Relaxed structures: LiLaSnP2

In LiLaSnP2, every Sn atom was replaced by Ge or Pb. Each began in the structure of LiLaSnP2, and the atoms and the lattice relaxed within its symmetry.

LiLaGeP2 (Pmmm), relaxed in PBEsol (Quantum ESPRESSO):
{"group": "Pmmm", "cell": {"a": 3.944, "b": 4.046, "c": 5.903}, "sites": [["Ge", "1a", 0, 0, 0], ["La", "1g", 0, 0.5, 0.5], ["Li", "1f", 0.5, 0.5, 0], ["P", "2s", 0.5, 0, 0.3055]]}

LiLaPbP2 (Pmmm), relaxed in PBEsol (Quantum ESPRESSO):
{"group": "Pmmm", "cell": {"a": 4.029, "b": 4.127, "c": 6.393}, "sites": [["La", "1d", 0.5, 0, 0.5], ["Li", "1f", 0.5, 0.5, 0], ["P", "2r", 0, 0.5, 0.3235], ["Pb", "1a", 0, 0, 0]]}

LiLaGeP2 (Pmmm), held on the lattice of LiLaSnP2, relaxed in PBEsol (Quantum ESPRESSO):
{"group": "Pmmm", "cell": {"a": 4.03, "b": 4.058, "c": 6.252}, "sites": [["Ge", "1a", 0, 0, 0], ["La", "1d", 0.5, 0, 0.5], ["Li", "1f", 0.5, 0.5, 0], ["P", "2r", 0, 0.5, 0.3117]]}

LiLaGeP2 (Pmmm), held on the lattice of LiLaSnP2, relaxed in PBE (VASP):
{"group": "Pmmm", "cell": {"a": 4.084, "b": 4.111, "c": 6.355}, "sites": [["Ge", "1a", 0, 0, 0], ["La", "1d", 0.5, 0, 0.5], ["Li", "1f", 0.5, 0.5, 0], ["P", "2r", 0, 0.5, 0.314]]}
